Relaxed structures: I41/amd YSi2(001) on Im-3m W(100)

5 cells of YSi2(001) on 8 of W(100), with [120] along [01-1]; the film is strained by +1.1% and +1.1% in the plane and −1.6% along its normal. The learned potential PET-MAD placed the film on the substrate, for up to three pairs of terminations. DFT then relaxed up to 6 Å on each side of the interface, with the rest of the substrate held and the rest of the film rigid, and the same atoms of each slab alone.

The strained slab of I41/amd YSi2(001) alone (40 Si and 20 Y atoms), relaxed in r2SCAN+rVV10:
60
Lattice="6.3177 6.3177 0 -6.3177 6.3177 0 0 0 25.92" pbc="T T F"
Si 0.667 2.605 6.607
Si -3.124 3.869 6.607
Si 1.931 6.396 6.607
Si -1.86 7.659 6.607
Si -0.596 11.45 6.607
Y 3.194 3.869 7.71
Y -0.597 5.132 7.71
Y -4.387 6.396 7.71
Y 4.457 7.659 7.71
Y 0.667 8.923 7.71
Si 0.667 2.605 8.869
Si -3.124 3.869 8.869
Si 1.93 6.396 8.869
Si -1.86 7.66 8.869
Si -0.597 11.45 8.868
Si -1.229 3.237 10.072
Si 3.826 5.764 10.072
Si 0.035 7.027 10.072
Si -3.756 8.291 10.072
Si 1.298 10.818 10.072
Y 0.035 0.71 11.247
Y 1.298 4.5 11.247
Y -2.492 5.764 11.247
Y 2.562 8.291 11.247
Y -1.229 9.555 11.247
Si -1.23 3.237 12.349
Si 3.824 5.765 12.349
Si 0.034 7.028 12.349
Si -3.757 8.292 12.349
Si 1.297 10.819 12.349
Si 3.196 3.869 13.564
Si -0.594 5.133 13.564
Si -4.385 6.397 13.564
Si 4.46 7.66 13.564
Si 0.669 8.924 13.564
Y 0.669 2.605 14.679
Y -3.122 3.868 14.679
Y 1.932 6.395 14.679
Y -1.858 7.659 14.679
Y -0.595 11.45 14.679
Si 3.193 3.868 15.862
Si -0.597 5.131 15.862
Si -4.388 6.395 15.862
Si 4.457 7.658 15.862
Si 0.666 8.922 15.862
Si 0.035 0.714 17.086
Si 1.299 4.505 17.086
Si -2.492 5.768 17.086
Si 2.562 8.296 17.086
Si -1.228 9.559 17.086
Y -1.233 3.24 18.287
Y 3.821 5.767 18.287
Y 0.03 7.03 18.287
Y -3.76 8.294 18.287
Y 1.294 10.821 18.287
Si 0.026 0.712 19.366
Si 1.289 4.502 19.366
Si -2.501 5.766 19.366
Si 2.553 8.293 19.366
Si -1.238 9.556 19.366
